Relaxed structures: Mo(110) on TaN(110) (rock salt structure)

The metal film is strained to fit the substrate, and the learned potential PET-MAD placed it. DFT then relaxed the substrate's upper half and the film's two nearest planes, with the rest of the film rigid.

The substrate's slab alone (18 N and 18 Ta atoms), relaxed in r2SCAN+rVV10:
36
Lattice="3.1021 4.387 0 -6.2042 4.387 0 0 0 27.6539" pbc="T T F"
N -3.102 2.274 5.5
N 0 2.274 5.5
N -3.102 6.661 5.5
Ta 0 0.008 5.679
Ta -3.102 4.395 5.679
Ta 0 4.395 5.679
Ta -1.551 2.477 6.866
Ta 1.551 2.477 6.866
Ta -1.551 6.864 6.866
N -4.653 4.756 7.075
N -1.551 4.756 7.075
N 1.551 4.756 7.075
Ta 0 0 8.581
N -3.102 2.193 8.581
N 0 2.193 8.581
Ta -3.102 4.387 8.581
Ta 0 4.387 8.581
N -3.102 6.58 8.581
Ta 1.591 2.446 10.067
Ta -1.615 2.493 10.052
N -4.687 4.663 10.148
N -1.491 4.682 10.149
N 1.535 4.669 10.09
Ta -1.544 6.861 10.062
N -3.033 2.311 11.632
N -0.021 2.332 11.594
N -3.126 6.643 11.63
Ta -0.11 0.149 11.821
Ta -3.062 4.478 11.812
Ta 0.119 4.511 11.865
N -1.538 4.582 13.049
Ta -1.503 6.821 12.962
Ta 1.502 2.545 13.096
N -4.647 4.528 13.083
Ta -1.5 2.069 13.152
N 1.568 4.501 13.566

The substrate's slab alone (18 N and 18 Ta atoms), relaxed in r2SCAN+rVV10:
36
Lattice="3.1021 4.387 0 -6.2042 4.387 0 0 0 27.6539" pbc="T T F"
N -3.102 2.274 5.5
N 0 2.274 5.5
N -3.102 6.661 5.5
Ta 0 0.008 5.679
Ta -3.102 4.395 5.679
Ta 0 4.395 5.679
Ta -1.551 2.477 6.866
Ta 1.551 2.477 6.866
Ta -1.551 6.864 6.866
N -4.653 4.756 7.075
N -1.551 4.756 7.075
N 1.551 4.756 7.075
Ta 0 0 8.581
N -3.102 2.193 8.581
N 0 2.193 8.581
Ta -3.102 4.387 8.581
Ta 0 4.387 8.581
N -3.102 6.58 8.581
Ta -1.548 2.455 10.079
Ta 1.554 2.455 10.079
N -4.656 4.665 10.104
N -1.553 4.665 10.104
N 1.549 4.665 10.104
Ta -1.548 6.842 10.079
N 0 2.109 11.581
N -3.102 6.496 11.581
N 0 6.496 11.581
Ta -3.108 4.388 11.813
Ta -0.006 4.388 11.813
Ta 3.096 4.388 11.813
Ta -1.552 2.447 12.992
Ta 1.55 2.447 12.992
Ta -1.552 6.834 12.992
N -4.657 4.588 13.179
N -1.554 4.588 13.179
N 1.548 4.588 13.18

The strained film alone (24 Mo atoms), relaxed in r2SCAN+rVV10:
24
Lattice="3.1021 4.387 0 -6.2042 4.387 0 0 0 27.6539" pbc="T T F"
Mo -1.166 0.974 15.511
Mo 0.385 3.167 15.511
Mo -2.2 3.899 15.511
Mo -4.785 4.63 15.511
Mo -0.649 6.092 15.511
Mo -3.234 6.823 15.511
Mo 0.899 1.714 17.682
Mo -1.686 2.445 17.682
Mo -4.271 3.176 17.682
Mo 2.45 3.907 17.682
Mo -0.135 4.638 17.682
Mo -2.72 5.37 17.682
Mo -1.168 0.984 19.93
Mo 0.383 3.178 19.93
Mo -2.202 3.909 19.93
Mo -4.787 4.64 19.93
Mo -0.651 6.102 19.93
Mo -3.236 6.834 19.93
Mo 0.9 1.715 22.153
Mo -1.685 2.446 22.153
Mo -4.27 3.178 22.153
Mo 2.451 3.909 22.153
Mo -0.134 4.64 22.153
Mo -2.719 5.371 22.153
